Relaxed structures from a DFT study of interstitial O at the asymmetric 52.2° grain boundary (3 -4 0)/(2 -11 10) (Σ75) in fcc Rh

They can include metastable forms and reference structures, such as a clean host or a free molecule. Learned potentials proposed many of the starting structures, and made any amorphous part.

The boundary with its guest (O2Rh234), relaxed in r2SCAN:
236
Lattice="9.6897 0 -0.0055 2.2361 11.1804 -0.005 4.6792 2.9373 30.3168" pbc="T T T"
Rh 3.544 0.262 0.195
Rh 4.292 3.987 0.196
Rh 5.024 7.71 0.182
Rh 0.936 0.784 0.576
Rh 1.681 4.506 0.575
Rh 2.422 8.235 0.569
Rh 8.011 1.306 0.94
Rh 9.499 8.755 0.934
Rh 8.761 5.034 0.961
Rh 5.412 1.83 1.336
Rh 6.15 5.553 1.338
Rh 6.888 9.277 1.329
Rh 2.808 2.351 1.713
Rh 3.54 6.065 1.703
Rh 4.286 9.805 1.713
Rh 9.871 2.869 2.086
Rh 10.621 6.594 2.088
Rh 11.367 10.325 2.082
Rh 8.748 10.843 2.45
Rh 7.271 3.393 2.484
Rh 8.009 7.122 2.463
Rh 5.393 7.635 2.844
Rh 6.148 11.376 2.844
Rh 4.668 3.918 2.885
Rh 1.304 0.719 3.235
Rh 2.042 4.422 3.226
Rh 2.796 8.166 3.223
Rh 8.367 1.232 3.579
Rh 9.125 4.956 3.617
Rh 9.865 8.679 3.579
Rh 5.789 1.763 4.018
Rh 6.528 5.49 4.009
Rh 7.236 9.209 3.983
Rh 3.159 2.283 4.352
Rh 3.896 5.994 4.354
Rh 4.65 9.758 4.357
Rh 11 6.507 4.73
Rh 11.748 10.239 4.733
Rh 10.225 2.783 4.759
Rh 8.384 7.061 5.105
Rh 9.099 10.734 5.067
Rh 7.649 3.335 5.214
Rh 5.076 3.848 5.534
Rh 5.765 7.564 5.519
Rh 6.538 11.33 5.51
Rh 2.333 4.328 5.929
Rh 3.192 8.083 5.855
Rh 1.705 0.692 5.962
Rh 8.751 1.051 6.153
Rh 10.298 8.574 6.208
Rh 9.476 4.919 6.291
Rh 6.905 5.535 6.684
Rh 7.63 9.112 6.668
Rh 6.229 1.67 6.751
Rh 5.099 9.637 6.927
Rh 3.57 2.298 6.987
Rh 4.245 5.882 7.02
Rh 10.255 2.703 7.384
Rh 11.412 6.454 7.389
Rh 12.213 10.245 7.518
O 4.657 4.024 7.63
Rh 9.552 10.509 7.615
Rh 8.834 6.968 7.714
Rh 6.718 11.328 8.117
Rh 7.897 3.861 8.273
Rh 3.723 7.936 8.397
Rh 6.314 7.615 8.45
Rh 8.224 1.38 8.621
Rh 10.787 8.507 8.812
Rh 11.516 4.437 8.883
Rh 2.218 1.727 9.054
Rh 5.583 4.986 9.214
Rh 4.65 10.272 9.296
Rh 5.881 2.282 9.439
Rh 9.231 5.549 9.842
Rh 8.483 10.883 9.832
Rh 8.577 8.268 9.861
Rh 9.706 2.921 10.024
Rh 12.196 11.406 10.148
Rh 3.31 6.139 10.311
Rh 3.681 3.462 10.483
Rh 12.588 8.83 10.553
Rh 6.266 11.957 10.697
Rh 6.911 6.63 10.848
Rh 6.518 9.293 10.818
Rh 7.366 3.998 10.943
Rh 7.768 1.351 11.2
Rh 10.676 7.227 11.341
Rh 10.328 9.839 11.31
Rh 11.117 4.599 11.489
Rh 11.502 1.889 11.679
Rh 4.382 10.43 11.916
Rh 5.113 5.105 11.972
Rh 4.741 7.753 11.979
Rh 5.506 2.449 12.143
Rh 8.122 10.949 12.382
Rh 8.837 5.652 12.497
Rh 8.453 8.3 12.48
Rh 9.236 3.001 12.658
Rh 11.811 11.511 12.831
Rh 12.557 6.208 13.024
Rh 12.206 8.857 13.069
Rh 3.255 3.535 13.155
Rh 5.882 12.066 13.357
Rh 6.25 9.401 13.498
Rh 6.977 4.09 13.648
Rh 6.615 6.738 13.566
Rh 7.357 1.425 13.838
Rh 9.964 9.935 14.007
Rh 10.329 7.288 14.083
Rh 10.699 4.636 14.164
Rh 11.083 1.967 14.327
Rh 13.698 10.497 14.536
Rh 4.751 5.177 14.635
Rh 4.388 7.833 14.636
Rh 5.135 2.528 14.833
Rh 7.739 11.045 15.019
Rh 8.102 8.387 15.131
Rh 8.486 5.721 15.189
Rh 8.849 3.062 15.302
Rh 11.452 11.579 15.488
Rh 12.199 6.275 15.684
Rh 11.837 8.931 15.686
Rh 2.889 3.611 15.784
Rh 5.505 12.141 15.994
Rh 6.259 6.82 16.237
Rh 5.889 9.472 16.156
Rh 6.623 4.173 16.313
Rh 9.231 12.683 16.482
Rh 9.61 10.018 16.673
Rh 10.338 4.707 16.822
Rh 9.973 7.37 16.755
Rh 10.705 2.042 16.964
Rh 13.333 10.573 17.166
Rh 4.382 5.25 17.252
Rh 4.031 7.899 17.297
Rh 4.777 2.597 17.489
Rh 7.352 11.107 17.663
Rh 8.135 5.808 17.84
Rh 7.751 8.455 17.824
Rh 8.466 3.159 17.939
Rh 11.082 11.659 18.177
Rh 11.847 6.355 18.341
Rh 11.475 9.003 18.348
Rh 12.206 3.678 18.405
Rh 5.085 12.219 18.641
Rh 5.471 9.508 18.832
Rh 6.26 4.269 19.011
Rh 5.911 6.88 18.979
Rh 8.82 12.757 19.121
Rh 9.222 10.11 19.377
Rh 10.069 4.815 19.502
Rh 9.677 7.478 19.473
Rh 10.322 2.151 19.624
Rh 3.999 5.278 19.767
Rh 12.906 10.645 19.837
Rh 13.277 7.969 20.009
Rh 4.392 2.701 20.173
Rh 6.882 11.187 20.297
Rh 8.105 3.224 20.489
Rh 8.011 5.839 20.459
Rh 7.357 8.559 20.478
Rh 10.707 11.826 20.882
Rh 11.937 3.835 21.024
Rh 11.005 9.121 21.107
Rh 14.37 12.381 21.267
Rh 5.072 9.671 21.437
Rh 5.801 5.6 21.509
Rh 8.364 12.728 21.699
Rh 12.865 6.172 21.924
Rh 10.274 6.493 21.87
Rh 8.691 10.246 22.048
Rh 9.87 2.78 22.203
Rh 7.754 7.139 22.606
Rh 7.035 3.599 22.705
O 11.948 10.094 22.676
Rh 4.375 3.862 22.802
Rh 5.176 7.654 22.931
Rh 6.333 11.404 22.936
Rh 12.343 8.226 23.3
Rh 13.018 11.81 23.334
Rh 11.489 4.471 23.394
Rh 9.683 8.573 23.637
Rh 10.359 12.438 23.57
Rh 8.958 4.996 23.653
Rh 7.112 9.189 24.03
Rh 6.29 5.534 24.113
Rh 7.837 13.056 24.168
Rh 14.255 9.78 24.392
Rh 14.883 13.416 24.359
Rh 13.396 6.025 24.466
Rh 10.049 2.778 24.81
Rh 10.823 6.543 24.801
Rh 11.512 10.26 24.786
Rh 8.939 10.773 25.106
Rh 8.203 7.047 25.215
Rh 7.489 3.374 25.254
Rh 4.84 3.868 25.587
Rh 5.588 7.6 25.59
Rh 6.363 11.324 25.561
Rh 11.937 4.35 25.963
Rh 12.691 8.113 25.967
Rh 13.428 11.825 25.969
Rh 9.351 4.899 26.338
Rh 10.06 8.618 26.311
Rh 10.798 12.344 26.302
Rh 6.723 5.429 26.741
Rh 7.462 9.152 26.703
Rh 8.221 12.876 26.741
Rh 13.791 5.942 27.097
Rh 14.546 9.686 27.095
Rh 15.284 13.388 27.085
Rh 11.92 10.189 27.436
Rh 10.44 2.732 27.477
Rh 11.195 6.472 27.477
Rh 9.317 10.715 27.837
Rh 7.839 3.265 27.87
Rh 8.579 6.985 27.858
Rh 5.221 3.782 28.238
Rh 5.967 7.514 28.232
Rh 6.717 11.238 28.234
Rh 12.302 4.303 28.608
Rh 13.048 8.043 28.618
Rh 13.78 11.757 28.607
Rh 9.7 4.83 28.992
Rh 10.438 8.555 28.983
Rh 11.176 12.278 28.985
Rh 7.089 5.352 29.387
Rh 7.827 9.074 29.36
Rh 8.577 12.802 29.38
Rh 14.907 9.601 29.746
Rh 15.651 13.324 29.745
Rh 14.166 5.873 29.751
Rh 11.563 6.398 30.138
Rh 12.296 10.121 30.125
Rh 13.043 13.845 30.126
